Relaxed crystal structures

Sc5Ti3C2 (P-3m1), relaxed in PBE:
{"group": "P-3m1", "cell": {"a": 3.17, "c": 20.671}, "sites": [["Ti", "1a", 0, 0, 0], ["Ti", "2d", "1/3", "2/3", 0.1115], ["C", "2d", "1/3", "2/3", 0.9377], ["Sc", "2d", "1/3", "2/3", 0.7625], ["Sc", "2d", "1/3", "2/3", 0.3695], ["Sc", "1b", 0, 0, 0.5]]}

Ti3C (P-3m1), relaxed in PBE:
{"group": "P-3m1", "cell": {"a": 3.044, "c": 7.179}, "sites": [["C", "1a", 0, 0, 0], ["Ti", "2d", "1/3", "2/3", 0.1626], ["Ti", "1b", 0, 0, 0.5]]}

Sc2Ti2C (P-3m1), relaxed in r2SCAN:
{"group": "P-3m1", "cell": {"a": 3.132, "c": 10.294}, "sites": [["C", "1a", 0, 0, 0], ["Ti", "2d", "1/3", "2/3", 0.1104], ["Sc", "2d", "1/3", "2/3", 0.6315]]}
